Relaxed surfaces of AcFe9Si4 (I4/mcm)

Miller indices refer to the conventional cell with roughly a = 8.1 Å, c = 11.7 Å. A slab's termination, or an adsorbate's site, needn't be the most stable one. Unless it was free, the lattice is the bulk crystal's, which may come from another functional.

A (110) slab with Ac3Fe5Si8 beyond the crystal's formula (6 Ac, 32 Fe and 20 Si atoms, net moment 78.9 μB), relaxed in r2SCAN:
58
Lattice="8.2182 0 0 -0.1841 8.2162 0 0 0 27.2914" pbc="T T F"
Ac 6.118 2.054 8.038
Ac 1.916 6.162 8.038
Si 1.04 1.063 8.7
Si 2.977 3.045 8.7
Si 7.038 5.172 8.726
Si 5.013 7.152 8.726
Fe 3.465 0.629 9.442
Fe 0.552 3.479 9.442
Fe 4.635 4.74 9.418
Fe 7.416 7.584 9.418
Fe 5.638 0.362 10.741
Fe 2.009 2.054 10.705
Fe 6.598 3.746 10.741
Fe 0.236 5.644 10.741
Fe 3.597 6.68 10.741
Si 7.806 1.54 10.831
Si 4.43 2.568 10.831
Si 2.468 4.486 10.831
Fe 6.026 6.162 10.758
Si 1.365 7.838 10.831
Fe 3.485 0.61 12.058
Fe 0.532 3.498 12.058
Fe 4.594 4.698 12.11
Fe 7.457 7.626 12.11
Fe 1.083 1.107 12.844
Fe 2.934 3.001 12.844
Si 7.027 5.183 12.805
Si 5.024 7.141 12.805
Ac 6.118 2.054 13.646
Ac 1.916 6.162 13.646
Fe 5.1 5.215 14.448
Fe 6.951 7.109 14.448
Si 3.01 1.075 14.487
Si 1.007 3.033 14.487
Fe 0.577 0.59 15.181
Fe 3.44 3.518 15.181
Fe 7.502 4.718 15.233
Fe 4.549 7.606 15.233
Si 6.669 0.378 16.461
Fe 2.009 2.054 16.534
Si 5.566 3.73 16.461
Si 3.604 5.649 16.461
Si 0.229 6.676 16.461
Fe 4.437 1.536 16.55
Fe 7.798 2.572 16.55
Fe 1.436 4.47 16.55
Fe 6.026 6.162 16.586
Fe 2.397 7.854 16.55
Fe 7.482 4.738 17.849
Fe 4.569 7.587 17.849
Fe 0.618 0.632 17.873
Fe 3.399 3.476 17.873
Si 3.021 1.064 18.565
Si 0.996 3.044 18.565
Si 5.057 5.171 18.591
Si 6.994 7.153 18.591
Ac 6.118 2.054 19.253
Ac 1.916 6.162 19.253

A (110) slab with Ac5Fe3Si10 beyond the crystal's formula (12 Ac, 66 Fe and 38 Si atoms, net moment 163.5 μB), relaxed in r2SCAN:
116
Lattice="8.2182 0 0 0.3683 16.4323 0 0 0 27.2914" pbc="T T F"
Ac 2.103 2.058 8.036
Ac 6.298 6.134 8.034
Ac 2.312 10.268 8.039
Ac 6.487 14.374 8.038
Si 5.199 1.079 8.732
Fe 3.059 5.281 8.735
Si 1.308 7.071 8.688
Si 5.415 9.272 8.742
Si 7.431 11.245 8.722
Si 3.352 13.38 8.701
Si 1.399 15.372 8.701
Si 7.19 3.023 8.751
Fe 7.575 0.634 9.425
Fe 4.745 3.54 9.379
Fe 7.829 8.82 9.372
Fe 5.026 11.688 9.421
Fe 0.926 12.95 9.439
Fe 3.828 15.804 9.44
Fe 0.685 4.72 9.491
Fe 3.676 7.631 9.49
Si 2.642 3.745 10.746
Si 4.596 5.651 10.749
Fe 6.439 10.248 10.749
Fe 0.625 10.794 10.739
Fe 6.973 12.674 10.735
Fe 2.377 14.376 10.702
Fe 5.997 16.074 10.735
Si 1.543 0.373 10.831
Fe 3.759 1.516 10.756
Fe 6.168 2.072 10.758
Fe 0.398 2.556 10.755
Fe 6.773 4.473 10.775
Fe 2.182 6.173 10.795
Si 7.976 6.662 10.839
Fe 5.84 7.851 10.76
Si 1.758 8.613 10.832
Fe 3.995 9.77 10.755
Si 2.845 11.948 10.83
Si 4.799 13.865 10.826
Si 8.169 14.885 10.824
Fe 7.629 0.586 12.103
Fe 4.749 3.526 12.108
Fe 0.691 4.688 12.099
Fe 3.703 7.632 12.091
Fe 7.851 8.797 12.121
Fe 4.981 11.734 12.101
Fe 0.903 12.931 12.058
Fe 3.85 15.817 12.065
Si 5.203 1.074 12.799
Si 7.186 3.018 12.803
Fe 3.124 5.218 12.834
Si 5.42 9.309 12.81
Si 7.403 11.241 12.806
Fe 3.303 13.422 12.844
Fe 1.437 15.321 12.84
Fe 1.282 7.113 12.852
Ac 2.106 2.057 13.637
Ac 6.478 14.37 13.637
Ac 6.297 6.159 13.655
Ac 2.292 10.279 13.654
Fe 7.121 1.103 14.44
Fe 5.468 11.226 14.448
Fe 5.279 2.998 14.457
Si 1.216 5.198 14.489
Si 3.199 7.143 14.493
Fe 7.334 9.327 14.452
Si 1.368 13.407 14.485
Si 3.35 15.34 14.481
Fe 4.699 0.584 15.201
Fe 7.712 3.528 15.192
Fe 3.654 4.69 15.184
Fe 0.773 7.63 15.188
Fe 4.92 8.831 15.226
Fe 7.868 11.717 15.233
Fe 3.79 12.915 15.19
Fe 0.919 15.852 15.171
Fe 2.563 0.365 16.531
Si 0.427 1.555 16.452
Fe 6.22 2.043 16.497
Si 3.807 2.565 16.543
Fe 1.63 3.743 16.516
Si 5.76 4.471 16.545
Fe 8.004 5.66 16.536
Fe 2.234 6.144 16.534
Fe 4.643 6.7 16.536
Si 6.859 7.843 16.46
Si 0.601 9.763 16.467
Si 3.972 10.784 16.466
Si 5.926 12.701 16.461
Fe 2.332 14.401 16.542
Fe 4.775 14.878 16.536
Si 7.013 16.035 16.459
Fe 2.773 8.575 16.557
Fe 6.394 10.273 16.589
Fe 1.798 11.975 16.556
Fe 8.146 13.855 16.552
Fe 4.727 0.585 17.802
Fe 7.718 3.496 17.8
Fe 3.657 4.676 17.912
Fe 0.827 7.582 17.867
Fe 4.943 8.844 17.852
Fe 7.845 11.699 17.852
Fe 3.745 12.961 17.871
Fe 0.941 15.828 17.919
Si 1.213 5.194 18.54
Si 3.356 15.376 18.549
Si 7.095 1.145 18.603
Fe 5.343 2.936 18.556
Si 3.204 7.138 18.559
Si 7.372 9.276 18.591
Si 5.419 11.269 18.59
Si 1.34 13.403 18.569
Ac 2.104 2.083 19.257
Ac 6.299 6.158 19.256
Ac 2.283 10.275 19.253
Ac 6.459 14.381 19.253

A (110) slab with Ac5Fe5Si8 beyond the crystal's formula (12 Ac, 68 Fe and 36 Si atoms, net moment 169.1 μB), relaxed in r2SCAN:
116
Lattice="8.2182 0 0 0.3683 16.4323 0 0 0 27.2914" pbc="T T F"
Ac 2.101 2.051 8.035
Ac 6.315 6.184 8.034
Ac 2.287 10.271 8.043
Ac 6.472 14.353 8.038
Si 5.201 1.064 8.732
Si 7.22 3.038 8.729
Si 3.091 5.245 8.69
Fe 1.334 7.061 8.744
Fe 3.238 13.478 8.746
Si 1.481 15.292 8.694
Si 5.431 9.317 8.765
Si 7.36 11.225 8.767
Fe 7.618 0.605 9.37
Fe 4.803 3.498 9.37
Fe 7.851 8.792 9.392
Fe 4.939 11.748 9.395
Fe 0.726 4.7 9.485
Fe 3.704 7.607 9.486
Fe 0.867 12.933 9.491
Fe 3.845 15.836 9.49
Fe 3.786 1.548 10.747
Fe 6.213 2.05 10.731
Fe 0.414 2.558 10.75
Fe 6.781 4.462 10.746
Si 8.016 6.671 10.745
Si 1.557 0.394 10.833
Si 2.639 3.712 10.833
Si 4.638 5.662 10.829
Fe 2.215 6.15 10.791
Fe 5.83 7.857 10.772
Si 1.748 8.58 10.756
Fe 3.978 9.747 10.772
Fe 6.393 10.272 10.773
Fe 0.594 10.791 10.771
Si 2.827 11.958 10.758
Fe 6.958 12.683 10.779
Si 4.776 13.867 10.752
Fe 2.356 14.388 10.795
Si 8.148 14.877 10.837
Fe 6.009 16.075 10.753
Fe 7.643 0.581 12.111
Fe 4.775 3.522 12.092
Fe 0.695 4.689 12.095
Fe 3.7 7.63 12.101
Fe 7.844 8.795 12.099
Fe 4.946 11.747 12.113
Fe 0.868 12.906 12.101
Fe 3.876 15.852 12.094
Si 5.223 1.098 12.797
Si 7.194 3.01 12.797
Fe 1.268 7.108 12.834
Si 5.413 9.301 12.814
Si 7.377 11.238 12.814
Fe 3.302 13.431 12.83
Fe 3.128 5.204 12.857
Fe 1.444 15.335 12.852
Ac 6.315 6.161 13.634
Ac 2.298 10.268 13.636
Ac 2.087 2.055 13.657
Ac 6.473 14.38 13.655
Fe 5.274 3.012 14.435
Fe 7.327 9.313 14.44
Fe 7.135 1.109 14.457
Si 1.208 5.206 14.494
Si 3.179 7.118 14.494
Fe 5.469 11.217 14.461
Si 1.394 13.41 14.478
Si 3.358 15.347 14.477
Fe 4.702 0.587 15.19
Fe 7.707 3.527 15.196
Fe 3.627 4.694 15.199
Fe 0.759 7.636 15.18
Fe 4.894 8.796 15.198
Fe 7.903 11.742 15.19
Fe 3.825 12.902 15.178
Fe 0.926 15.853 15.192
Fe 2.572 0.359 16.519
Si 0.386 1.545 16.546
Fe 6.187 2.067 16.501
Si 3.765 2.554 16.463
Fe 1.621 3.754 16.545
Si 5.763 4.504 16.459
Fe 7.989 5.658 16.542
Fe 4.616 6.668 16.544
Si 6.846 7.823 16.458
Fe 2.762 8.574 16.538
Si 0.623 9.772 16.454
Fe 6.415 10.26 16.496
Si 3.995 10.781 16.539
Fe 1.813 11.965 16.513
Si 5.944 12.69 16.533
Fe 8.177 13.858 16.521
Fe 2.378 14.376 16.519
Fe 4.792 14.901 16.519
Si 7.023 16.069 16.535
Fe 2.19 6.167 16.56
Fe 4.698 0.61 17.805
Fe 7.676 3.516 17.806
Fe 4.926 8.812 17.802
Fe 7.904 11.716 17.8
Fe 3.599 4.718 17.922
Fe 0.785 7.612 17.921
Fe 3.831 12.9 17.896
Fe 0.919 15.857 17.899
Fe 7.068 1.156 18.547
Fe 5.533 11.17 18.545
Si 1.41 13.424 18.524
Si 3.34 15.332 18.527
Si 5.312 2.972 18.601
Si 1.183 5.178 18.562
Si 3.201 7.152 18.559
Si 7.29 9.356 18.598
Ac 6.484 14.378 19.248
Ac 2.087 2.032 19.257
Ac 6.302 6.165 19.256
Ac 2.298 10.295 19.253

A (110) slab with Ac3Fe7Si6 beyond the crystal's formula (6 Ac, 34 Fe and 18 Si atoms, net moment 84.3 μB), relaxed in r2SCAN:
58
Lattice="8.2182 0 0 -0.1841 8.2162 0 0 0 27.2914" pbc="T T F"
Ac 6.111 2.08 8.034
Ac 1.943 6.156 8.034
Si 1.116 1.141 8.695
Fe 2.874 2.939 8.746
Si 7.033 5.211 8.746
Si 5.052 7.148 8.746
Fe 4.575 4.679 9.386
Fe 7.438 7.607 9.376
Fe 3.486 0.583 9.489
Fe 0.505 3.498 9.489
Fe 5.648 0.359 10.756
Si 7.786 1.56 10.835
Fe 1.997 2.042 10.799
Si 4.412 2.563 10.751
Fe 6.593 3.757 10.766
Si 2.463 4.468 10.751
Fe 0.232 5.655 10.756
Fe 6.03 6.167 10.75
Fe 3.608 6.676 10.766
Si 1.385 7.819 10.835
Fe 3.517 0.585 12.101
Fe 0.507 3.53 12.101
Fe 4.586 4.69 12.096
Fe 7.469 7.639 12.11
Fe 2.943 3.009 12.835
Si 7.009 5.204 12.804
Si 5.045 7.124 12.804
Fe 1.081 1.106 12.85
Ac 6.105 2.067 13.646
Ac 1.929 6.149 13.646
Fe 6.953 7.111 14.441
Si 2.989 1.092 14.487
Si 1.025 3.013 14.487
Fe 5.091 5.207 14.456
Fe 0.565 0.578 15.181
Fe 3.448 3.526 15.195
Fe 7.528 4.687 15.19
Fe 4.517 7.631 15.19
Si 6.649 0.397 16.457
Fe 4.426 1.541 16.525
Fe 2.004 2.049 16.541
Fe 7.802 2.561 16.536
Si 5.571 3.748 16.541
Fe 1.441 4.459 16.525
Si 3.622 5.654 16.541
Fe 6.037 6.174 16.492
Si 0.248 6.656 16.457
Fe 2.386 7.857 16.536
Fe 7.529 4.718 17.802
Fe 4.549 7.633 17.802
Fe 0.596 0.61 17.915
Fe 3.459 3.537 17.905
Si 2.982 1.068 18.546
Si 1.001 3.005 18.546
Fe 5.16 5.277 18.545
Si 6.918 7.075 18.596
Ac 6.091 2.06 19.257
Ac 1.923 6.136 19.257
